Relaxed surfaces of KP5Ga5SnAs (P3m1)

Miller indices refer to the conventional cell with roughly a = 3.9 Å, c = 22.5 Å. A slab's termination, or an adsorbate's site, needn't be the most stable one. Unless it was free, the lattice is the bulk crystal's, which may come from another functional.

A (0001) slab (2 As, 10 Ga, 2 K, 10 P and 2 Sn atoms), relaxed in r2SCAN with the first 16 atoms held:
26
Lattice="3.8899 0 0 0 6.7375 0 0 0 37.8954" pbc="T T F"
P 1.945 1.123 13.218
P 0 4.492 13.218
Ga 0 0 13.964
Ga 1.945 3.369 13.964
P 0 0 16.355
P 1.945 3.369 16.355
Ga 0 2.246 17.105
Ga 1.945 5.615 17.105
P 0 2.246 19.495
P 1.945 5.615 19.495
Ga 1.945 1.123 20.245
Ga 0 4.492 20.245
P 1.945 1.123 22.636
P 0 4.492 22.636
Ga 0 0 23.393
Ga 1.945 3.369 23.393
K 0 6.683 7.935
P 0 2.255 9.954
P 1.945 5.598 10.027
Ga 1.945 1.148 10.829
Ga 0 4.461 10.824
Sn 0 0.035 26.092
Sn 1.945 3.33 26.067
As 0 4.503 27.381
As 1.945 1.106 27.464
K 1.945 3.448 29.779

A (11-20) slab (6 As, 30 Ga, 6 K, 30 P and 6 Sn atoms), relaxed in r2SCAN:
78
Lattice="6.7375 0 0 0 22.3354 0 0 0 25.2848" pbc="T T F"
K 6.669 0.184 7.16
As 4.395 19.597 7.397
P 2.158 11.665 7.645
P 4.367 14.725 7.586
P 4.482 5.48 7.651
P 6.696 8.551 7.661
P 2.343 2.228 7.772
Sn 6.476 18.209 7.847
Ga 4.288 3.28 8.338
Ga 6.525 6.323 8.304
Ga 1.986 9.441 8.284
Ga 4.2 12.521 8.263
Ga 6.322 15.614 8.353
Sn 3.5 18.245 9.457
K 3.474 22.14 9.515
Ga 3.429 15.56 9.61
As 1.185 19.558 9.559
P 5.734 2.094 9.724
Ga 1.238 2.933 9.732
Ga 3.461 6.109 9.703
Ga 5.693 9.238 9.695
Ga 1.182 12.376 9.681
P 1.235 5.319 9.798
P 3.453 8.479 9.792
P 5.677 11.609 9.79
P 1.186 14.752 9.783
P 4.581 5.316 11.649
P 4.518 14.81 11.624
Sn 0.088 18.247 11.619
As 4.525 19.513 11.591
K 0.097 22.117 11.61
P 2.354 2.068 11.676
Ga 4.582 2.92 11.706
Ga 0.081 6.089 11.729
P 0.066 8.477 11.66
Ga 2.303 9.258 11.725
P 2.287 11.642 11.659
Ga 4.528 12.42 11.712
Ga 0.041 15.562 11.713
P 5.722 2.068 13.609
Ga 1.213 2.92 13.579
P 1.212 5.316 13.636
Ga 3.45 6.089 13.556
P 3.435 8.477 13.625
Ga 5.672 9.258 13.56
P 5.656 11.642 13.625
Ga 1.159 12.42 13.572
Ga 3.409 15.562 13.571
P 1.149 14.81 13.661
Sn 3.457 18.247 13.666
As 1.157 19.513 13.694
K 3.466 22.117 13.675
P 4.603 5.319 15.487
P 0.084 8.479 15.493
P 2.309 11.609 15.495
P 4.554 14.752 15.502
P 2.366 2.094 15.56
Ga 4.606 2.933 15.553
Ga 0.092 6.109 15.582
Ga 2.324 9.238 15.59
Ga 4.551 12.376 15.604
Ga 0.06 15.56 15.674
As 4.554 19.558 15.726
Sn 0.131 18.245 15.827
K 0.105 22.14 15.77
Ga 0.919 3.28 16.946
Ga 2.953 15.614 16.931
Ga 3.156 6.323 16.981
Ga 5.355 9.441 17.001
Ga 0.831 12.521 17.022
Sn 3.107 18.209 17.438
P 5.712 2.228 17.512
P 1.113 5.48 17.634
P 3.327 8.551 17.623
P 5.527 11.665 17.64
P 0.998 14.725 17.699
As 1.026 19.597 17.888
K 3.301 0.184 18.125

A (0001) slab (1 As, 5 Ga, 1 K, 5 P and 1 Sn atoms), relaxed in r2SCAN with the first 7 atoms held:
13
Lattice="3.8899 0 0 -1.945 3.3688 0 0 0 35.1951" pbc="T T F"
P 1.945 1.123 13.218
Ga 0 0 13.964
P 0 0 16.355
Ga 0 2.246 17.105
P 0 2.246 19.495
Ga 1.945 1.123 20.245
P 1.945 1.123 22.636
K 0 0 7.843
P 0 2.246 10.005
Ga 1.945 1.123 10.857
Ga 0 0 23.413
Sn 0 0 26.077
As 1.945 1.123 27.427

A (11-21) slab (6 As, 30 Ga, 6 K, 30 P and 6 Sn atoms), relaxed in r2SCAN with the first 28 atoms held:
78
Lattice="6.7375 0 0 3.3688 22.4199 0 0 0 27.0695" pbc="T T F"
Sn 3.369 17.665 11.539
As 7.86 19 11.655
K 3.369 21.69 11.889
P 2.246 1.492 12.083
Ga 4.492 2.315 12.155
P 4.492 4.688 12.361
Ga 6.738 5.431 12.426
P 6.738 7.812 12.633
Ga 2.246 8.56 12.698
P 2.246 10.941 12.906
Ga 4.492 11.688 12.971
P 4.492 14.07 13.178
Ga 6.738 14.824 13.244
Sn 6.738 17.497 13.477
As 4.492 18.831 13.593
K 6.738 21.521 13.827
P 5.615 1.323 14.021
Ga 1.123 2.146 14.092
P 1.123 4.519 14.299
Ga 3.369 5.262 14.364
P 3.369 7.644 14.571
Ga 5.615 8.391 14.636
P 5.615 10.773 14.843
Ga 7.86 11.52 14.908
P 7.86 13.901 15.116
Ga 3.369 14.655 15.182
Sn 3.369 17.328 15.414
As 7.86 18.663 15.53
K 9.998 22.415 7.422
As 9.114 18.995 7.983
P 2.295 1.884 8.217
P 4.414 5.195 8.362
P 6.654 8.27 8.631
Ga 4.214 2.945 8.846
P 2.15 11.386 8.898
Ga 6.466 5.995 9.06
P 4.375 14.503 9.153
Ga 1.958 9.106 9.311
Sn 6.98 17.946 9.345
As 4.254 19.216 9.503
Ga 4.195 12.219 9.577
K 6.776 21.677 9.707
Ga 6.442 15.313 9.789
P 5.643 1.634 10.124
Ga 1.151 2.469 10.198
P 1.164 4.84 10.45
Ga 3.395 5.631 10.468
P 3.409 7.984 10.721
Ga 5.652 8.75 10.728
P 5.652 11.105 10.99
Ga 7.896 11.871 10.999
P 7.896 14.234 11.257
Ga 3.411 14.999 11.271
P 2.268 1.112 15.976
Ga 4.505 1.957 16.044
K 3.38 21.197 15.955
P 4.524 4.332 16.204
Ga 6.756 5.108 16.326
P 6.764 7.466 16.479
Ga 2.268 8.226 16.607
P 2.261 10.585 16.751
Ga 4.498 11.366 16.888
P 4.463 13.739 17.05
Ga 6.704 14.518 17.146
Ga 0.826 2.17 17.463
Sn 6.935 17.172 17.546
As 4.509 18.387 17.615
Ga 3.078 5.214 17.773
P 5.623 1.055 17.91
Ga 5.294 8.318 18.054
P 1.029 4.304 18.323
Ga 7.511 11.418 18.324
K 6.654 21.292 18.361
Ga 2.873 14.654 18.534
P 3.26 7.374 18.586
P 5.477 10.477 18.856
P 7.657 13.568 19.11
Sn 2.692 17.234 19.291

A (0 1 -1 10) slab (6 As, 30 Ga, 6 K, 30 P and 6 Sn atoms), relaxed in r2SCAN with the first 26 atoms held:
78
Lattice="3.8899 0 0 0 40.4193 0 0 0 25.8475" pbc="T T F"
Sn 0 15.695 11.503
As 0 18.307 11.628
P 0 10.051 11.888
Ga 1.945 11.405 11.877
K 0 23.543 11.859
P 0 4.572 12.023
Ga 1.945 5.922 12.019
Ga 1.945 0.443 12.154
P 0 39.512 12.159
P 0 34.035 12.291
Ga 1.945 35.383 12.29
Ga 1.945 29.911 12.414
P 0 28.518 12.483
Sn 1.945 18.503 13.365
As 1.945 21.115 13.489
P 1.945 12.858 13.749
Ga 0 14.212 13.739
K 1.945 26.35 13.721
P 1.945 7.379 13.885
Ga 0 8.729 13.88
P 1.945 1.9 14.02
Ga 0 3.251 14.016
P 1.945 36.842 14.153
Ga 0 38.191 14.152
P 1.945 31.326 14.344
Ga 0 32.719 14.276
K 0 15.411 7.244
Sn 0 9.689 7.421
As 0 12.347 7.798
P 0 4.374 8.032
P 0 39.299 8.151
P 0 33.823 8.27
P 0 28.409 8.376
Ga 1.945 5.502 8.627
Ga 1.945 0.012 8.721
P 0 22.828 8.669
Ga 1.945 34.96 8.844
Ga 1.945 29.534 8.958
Ga 1.945 24.029 9.06
Sn 1.945 12.666 9.531
K 1.945 20.494 9.681
As 1.945 15.357 9.778
Ga 0 8.676 9.914
Ga 0 3.163 10.079
P 1.945 7.309 10.089
P 1.945 1.814 10.194
Ga 0 38.105 10.212
Ga 0 32.655 10.347
P 1.945 36.754 10.325
Ga 0 27.202 10.433
P 1.945 31.297 10.467
P 1.945 25.795 10.571
Sn 0 21.506 15.225
As 0 24.102 15.452
P 0 15.688 15.604
Ga 1.945 17.037 15.642
K 0 29.194 15.609
P 0 10.199 15.758
Ga 1.945 11.547 15.774
P 0 4.72 15.889
Ga 1.945 6.076 15.897
Ga 1.945 0.584 16.036
P 0 39.64 16.034
Ga 1.945 35.488 16.105
P 0 34.12 16.183
Ga 0 19.48 16.946
Ga 0 13.947 17.158
Ga 0 8.462 17.312
Sn 1.945 24.489 17.272
As 1.945 27.068 17.259
Ga 0 2.979 17.435
P 1.945 18.369 17.602
Ga 0 37.875 17.565
P 1.945 12.85 17.772
K 1.945 32.399 17.769
P 1.945 7.356 17.915
P 1.945 1.873 18.045
P 1.945 36.763 18.154

A (0 1 -1 10) slab (6 As, 30 Ga, 6 K, 30 P and 6 Sn atoms), relaxed in r2SCAN with the first 26 atoms held:
78
Lattice="3.8899 0 0 0 40.4193 0 0 0 25.8475" pbc="T T F"
Sn 0 15.695 11.503
As 0 18.307 11.628
P 0 10.051 11.888
Ga 1.945 11.405 11.877
K 0 23.543 11.859
P 0 4.572 12.023
Ga 1.945 5.922 12.019
Ga 1.945 0.443 12.154
P 0 39.512 12.159
P 0 34.035 12.291
Ga 1.945 35.383 12.29
Ga 1.945 29.911 12.414
P 0 28.518 12.483
Sn 1.945 18.503 13.365
As 1.945 21.115 13.489
P 1.945 12.858 13.749
Ga 0 14.212 13.739
K 1.945 26.35 13.721
P 1.945 7.379 13.885
Ga 0 8.729 13.88
P 1.945 1.9 14.02
Ga 0 3.251 14.016
P 1.945 36.842 14.153
Ga 0 38.191 14.152
P 1.945 31.326 14.344
Ga 0 32.719 14.276
K 0 15.4 7.246
Sn 0 9.683 7.412
As 0 12.338 7.797
P 0 4.374 8.031
P 0 39.299 8.151
P 0 33.826 8.271
P 0 28.414 8.391
Ga 1.945 5.501 8.628
Ga 1.945 0.012 8.721
P 0 22.824 8.672
Ga 1.945 34.96 8.845
Ga 1.945 29.532 8.968
Ga 1.945 24.024 9.063
Sn 1.945 12.663 9.524
K 1.945 20.484 9.662
As 1.945 15.361 9.782
Ga 0 8.672 9.916
Ga 0 3.163 10.078
P 1.945 7.306 10.091
P 1.945 1.814 10.194
Ga 0 38.104 10.212
Ga 0 32.652 10.345
P 1.945 36.755 10.325
Ga 0 27.189 10.439
P 1.945 31.302 10.471
P 1.945 25.791 10.575
Sn 0 21.484 15.23
As 0 24.085 15.451
P 0 15.686 15.607
Ga 1.945 17.034 15.641
K 0 29.189 15.596
P 0 10.2 15.757
Ga 1.945 11.547 15.774
P 0 4.721 15.888
Ga 1.945 6.076 15.899
Ga 1.945 0.584 16.036
P 0 39.642 16.034
Ga 1.945 35.483 16.105
P 0 34.119 16.188
Ga 0 19.461 16.957
Ga 0 13.946 17.162
Sn 1.945 24.658 17.187
Ga 0 8.463 17.313
As 1.945 27.18 17.333
Ga 0 2.981 17.436
P 1.945 18.355 17.614
Ga 0 37.874 17.562
K 1.945 32.352 17.732
P 1.945 12.849 17.774
P 1.945 7.358 17.917
P 1.945 1.875 18.045
P 1.945 36.763 18.152
